Relaxed structures from a DFT study of H2O adsorbed on bare Cu(100)

They can include metastable forms and reference structures, such as a clean host or a free molecule. Learned potentials proposed many of the starting structures, and made any amorphous part.

A slab (Cu64H2O), relaxed in r2SCAN+rVV10 with the first 32 atoms held:
67
Lattice="10.07 0 0 0 10.07 0 0 0 22" pbc="T T F"
Cu 1.259 1.259 5
Cu 3.776 1.259 5
Cu 6.294 1.259 5
Cu 8.811 1.259 5
Cu 1.259 3.776 5
Cu 3.776 3.776 5
Cu 6.294 3.776 5
Cu 8.811 3.776 5
Cu 1.259 6.294 5
Cu 3.776 6.294 5
Cu 6.294 6.294 5
Cu 8.811 6.294 5
Cu 1.259 8.811 5
Cu 3.776 8.811 5
Cu 6.294 8.811 5
Cu 8.811 8.811 5
Cu 0 0 6.78
Cu 2.518 0 6.78
Cu 5.035 0 6.78
Cu 7.553 0 6.78
Cu 0 2.518 6.78
Cu 2.518 2.518 6.78
Cu 5.035 2.518 6.78
Cu 7.553 2.518 6.78
Cu 0 5.035 6.78
Cu 2.518 5.035 6.78
Cu 5.035 5.035 6.78
Cu 7.553 5.035 6.78
Cu 0 7.553 6.78
Cu 2.518 7.553 6.78
Cu 5.035 7.553 6.78
Cu 7.553 7.553 6.78
Cu 1.262 1.261 8.574
Cu 3.774 1.261 8.575
Cu 6.289 1.259 8.568
Cu 8.816 1.259 8.568
Cu 1.26 3.774 8.576
Cu 3.775 3.774 8.576
Cu 6.292 3.778 8.572
Cu 8.814 3.778 8.573
Cu 1.259 6.29 8.569
Cu 3.777 6.29 8.569
Cu 6.307 6.305 8.595
Cu 8.799 6.305 8.595
Cu 1.26 8.816 8.568
Cu 3.776 8.816 8.569
Cu 6.304 8.8 8.59
Cu 8.801 8.8 8.59
Cu 0 -0.001 10.308
Cu 5.037 -0.001 10.309
Cu 7.553 0.032 10.296
Cu 2.518 2.517 10.317
Cu 5.038 2.516 10.313
Cu 7.553 2.515 10.31
Cu 10.068 2.516 10.312
Cu 0.001 5.036 10.309
Cu 2.518 5.037 10.312
Cu 5.034 5.036 10.308
Cu 7.553 5.006 10.312
Cu 0.031 7.554 10.3
Cu 2.518 7.553 10.309
Cu 5.005 7.554 10.3
Cu 2.518 10.067 10.314
Cu 7.552 7.541 10.411
O 7.567 7.794 12.576
H 8.358 8.319 12.765
H 6.821 8.376 12.777

A slab (Cu64H2O), relaxed in r2SCAN+rVV10 with the first 32 atoms held:
67
Lattice="10.07 0 0 0 10.07 0 0 0 22" pbc="T T F"
Cu 1.259 1.259 5
Cu 3.776 1.259 5
Cu 6.294 1.259 5
Cu 8.811 1.259 5
Cu 1.259 3.776 5
Cu 3.776 3.776 5
Cu 6.294 3.776 5
Cu 8.811 3.776 5
Cu 1.259 6.294 5
Cu 3.776 6.294 5
Cu 6.294 6.294 5
Cu 8.811 6.294 5
Cu 1.259 8.811 5
Cu 3.776 8.811 5
Cu 6.294 8.811 5
Cu 8.811 8.811 5
Cu 0 0 6.78
Cu 2.518 0 6.78
Cu 5.035 0 6.78
Cu 7.553 0 6.78
Cu 0 2.518 6.78
Cu 2.518 2.518 6.78
Cu 5.035 2.518 6.78
Cu 7.553 2.518 6.78
Cu 0 5.035 6.78
Cu 2.518 5.035 6.78
Cu 5.035 5.035 6.78
Cu 7.553 5.035 6.78
Cu 0 7.553 6.78
Cu 2.518 7.553 6.78
Cu 5.035 7.553 6.78
Cu 7.553 7.553 6.78
Cu 1.259 1.255 8.569
Cu 3.789 1.27 8.595
Cu 6.282 1.27 8.595
Cu 8.811 1.255 8.569
Cu 1.258 3.781 8.569
Cu 3.787 3.765 8.59
Cu 6.284 3.765 8.59
Cu 8.812 3.781 8.569
Cu 1.256 6.296 8.575
Cu 3.772 6.294 8.568
Cu 6.299 6.294 8.568
Cu 8.815 6.296 8.575
Cu 1.258 8.809 8.576
Cu 3.774 8.813 8.573
Cu 6.297 8.813 8.572
Cu 8.813 8.809 8.576
Cu 0 0.003 10.312
Cu 2.516 0.001 10.308
Cu 7.554 0.001 10.308
Cu 0 2.518 10.309
Cu 2.487 2.519 10.3
Cu 7.583 2.519 10.3
Cu 0 5.032 10.314
Cu 2.519 5.034 10.309
Cu 7.552 5.034 10.309
Cu 5.035 5.067 10.296
Cu 0 7.552 10.317
Cu 2.52 7.551 10.313
Cu 5.035 7.55 10.31
Cu 7.55 7.551 10.313
Cu 5.035 10.041 10.312
Cu 5.035 2.506 10.41
O 5.038 2.749 12.575
H 4.276 3.311 12.772
H 5.813 3.294 12.771

A slab (Cu64H2O), relaxed in rev-vdW-DF2 with the first 32 atoms held:
67
Lattice="10.204 0 0 0 10.204 0 0 0 22.2926" pbc="T T F"
Cu 1.276 1.276 5.067
Cu 3.826 1.276 5.067
Cu 6.378 1.276 5.067
Cu 8.928 1.276 5.067
Cu 1.276 3.826 5.067
Cu 3.826 3.826 5.067
Cu 6.378 3.826 5.067
Cu 8.928 3.826 5.067
Cu 1.276 6.378 5.067
Cu 3.826 6.378 5.067
Cu 6.378 6.378 5.067
Cu 8.928 6.378 5.067
Cu 1.276 8.928 5.067
Cu 3.826 8.928 5.067
Cu 6.378 8.928 5.067
Cu 8.928 8.928 5.067
Cu 0 0 6.87
Cu 2.551 0 6.87
Cu 5.102 0 6.87
Cu 7.653 0 6.87
Cu 0 2.551 6.87
Cu 2.551 2.551 6.87
Cu 5.102 2.551 6.87
Cu 7.653 2.551 6.87
Cu 0 5.102 6.87
Cu 2.551 5.102 6.87
Cu 5.102 5.102 6.87
Cu 7.653 5.102 6.87
Cu 0 7.653 6.87
Cu 2.551 7.653 6.87
Cu 5.102 7.653 6.87
Cu 7.653 7.653 6.87
Cu 1.278 1.277 8.684
Cu 3.824 1.277 8.684
Cu 6.373 1.276 8.677
Cu 8.934 1.276 8.677
Cu 1.277 3.824 8.685
Cu 3.826 3.824 8.685
Cu 6.375 3.828 8.682
Cu 8.931 3.828 8.682
Cu 1.275 6.374 8.678
Cu 3.827 6.373 8.678
Cu 6.39 6.388 8.703
Cu 8.916 6.388 8.704
Cu 1.276 8.933 8.678
Cu 3.826 8.933 8.678
Cu 6.388 8.918 8.699
Cu 8.918 8.917 8.699
Cu 7.653 0.032 10.428
Cu 5.104 2.55 10.446
Cu 7.653 2.549 10.443
Cu 10.202 2.55 10.446
Cu 2.551 2.551 10.45
Cu 0.001 5.103 10.443
Cu 2.551 5.104 10.445
Cu 5.101 5.103 10.442
Cu 7.653 5.074 10.444
Cu 0.029 7.654 10.433
Cu 2.551 7.653 10.442
Cu 5.072 7.654 10.431
Cu 2.551 10.202 10.447
Cu 5.103 10.202 10.443
Cu 10.203 10.203 10.444
Cu 7.653 7.643 10.538
O 7.635 7.862 12.758
H 6.832 8.383 12.953
H 8.382 8.46 12.96

A slab (Cu64H2O), relaxed in vdW-DF2 with the first 32 atoms held:
67
Lattice="10.6168 0 0 0 10.6168 0 0 0 23.1946" pbc="T T F"
Cu 1.327 1.327 5.271
Cu 3.981 1.327 5.271
Cu 6.636 1.327 5.271
Cu 9.289 1.327 5.271
Cu 1.327 3.981 5.271
Cu 3.981 3.981 5.271
Cu 6.636 3.981 5.271
Cu 9.289 3.981 5.271
Cu 1.327 6.636 5.271
Cu 3.981 6.636 5.271
Cu 6.636 6.636 5.271
Cu 9.289 6.636 5.271
Cu 1.327 9.289 5.271
Cu 3.981 9.289 5.271
Cu 6.636 9.289 5.271
Cu 9.289 9.289 5.271
Cu 0 0 7.148
Cu 2.655 0 7.148
Cu 5.308 0 7.148
Cu 7.963 0 7.148
Cu 0 2.655 7.148
Cu 2.655 2.655 7.148
Cu 5.308 2.655 7.148
Cu 7.963 2.655 7.148
Cu 0 5.308 7.148
Cu 2.655 5.308 7.148
Cu 5.308 5.308 7.148
Cu 7.963 5.308 7.148
Cu 0 7.963 7.148
Cu 2.655 7.963 7.148
Cu 5.308 7.963 7.148
Cu 7.963 7.963 7.148
Cu 1.33 1.329 9.033
Cu 3.98 1.328 9.033
Cu 6.63 1.328 9.024
Cu 9.296 1.328 9.025
Cu 1.329 3.979 9.033
Cu 3.98 3.979 9.033
Cu 6.632 3.983 9.029
Cu 9.294 3.983 9.029
Cu 1.328 6.631 9.024
Cu 3.982 6.631 9.026
Cu 1.329 9.295 9.024
Cu 3.981 9.295 9.026
Cu 6.648 6.647 9.054
Cu 9.277 6.647 9.053
Cu 6.647 9.277 9.051
Cu 9.278 9.278 9.051
Cu 7.962 0.036 10.839
Cu 7.964 5.276 10.85
Cu 0.035 7.964 10.84
Cu 5.275 7.964 10.843
Cu -0.001 2.654 10.855
Cu 2.655 2.654 10.859
Cu 5.31 2.653 10.855
Cu 7.963 2.653 10.853
Cu 0.002 5.311 10.853
Cu 2.654 5.31 10.855
Cu 5.307 5.308 10.851
Cu 2.654 7.963 10.853
Cu 7.962 7.956 10.938
Cu 0 10.615 10.853
Cu 2.655 10.615 10.856
Cu 5.311 10.615 10.855
O 7.975 8.041 13.312
H 8.857 8.346 13.587
H 7.363 8.747 13.585

A slab (Cu64H2O), relaxed in RPBE with the first 32 atoms held:
67
Lattice="10.3882 0 0 0 10.3882 0 0 0 22.6952" pbc="T T F"
Cu 1.299 1.299 5.158
Cu 3.895 1.299 5.158
Cu 6.493 1.299 5.158
Cu 9.089 1.299 5.158
Cu 1.299 3.895 5.158
Cu 3.895 3.895 5.158
Cu 6.493 3.895 5.158
Cu 9.089 3.895 5.158
Cu 1.299 6.493 5.158
Cu 3.895 6.493 5.158
Cu 6.493 6.493 5.158
Cu 9.089 6.493 5.158
Cu 1.299 9.089 5.158
Cu 3.895 9.089 5.158
Cu 6.493 9.089 5.158
Cu 9.089 9.089 5.158
Cu 0 0 6.994
Cu 2.598 0 6.994
Cu 5.194 0 6.994
Cu 7.792 0 6.994
Cu 0 2.598 6.994
Cu 2.598 2.598 6.994
Cu 5.194 2.598 6.994
Cu 7.792 2.598 6.994
Cu 0 5.194 6.994
Cu 2.598 5.194 6.994
Cu 5.194 5.194 6.994
Cu 7.792 5.194 6.994
Cu 0 7.792 6.994
Cu 2.598 7.792 6.994
Cu 5.194 7.792 6.994
Cu 7.792 7.792 6.994
Cu 1.301 1.3 8.84
Cu 3.894 1.3 8.841
Cu 6.489 1.299 8.834
Cu 9.094 1.299 8.834
Cu 1.3 3.894 8.841
Cu 3.894 3.894 8.841
Cu 6.49 3.897 8.838
Cu 9.092 3.897 8.838
Cu 1.299 6.489 8.834
Cu 3.896 6.49 8.835
Cu 1.3 9.094 8.834
Cu 3.896 9.094 8.835
Cu 6.504 6.503 8.859
Cu 9.078 6.503 8.858
Cu 6.503 9.079 8.855
Cu 9.08 9.079 8.854
Cu 5.196 -0.001 10.62
Cu 7.791 0.026 10.609
Cu 2.597 2.597 10.626
Cu 5.196 2.596 10.622
Cu 7.791 2.595 10.619
Cu 10.387 2.596 10.622
Cu 0.002 5.195 10.618
Cu 2.597 5.196 10.621
Cu 5.192 5.194 10.618
Cu 7.792 5.17 10.619
Cu 0.026 7.793 10.609
Cu 2.597 7.792 10.619
Cu 5.169 7.793 10.611
Cu 0 10.387 10.62
Cu 2.598 10.386 10.623
Cu 7.792 7.79 10.713
O 7.797 7.933 13.181
H 7.117 8.611 13.342
H 8.636 8.393 13.357
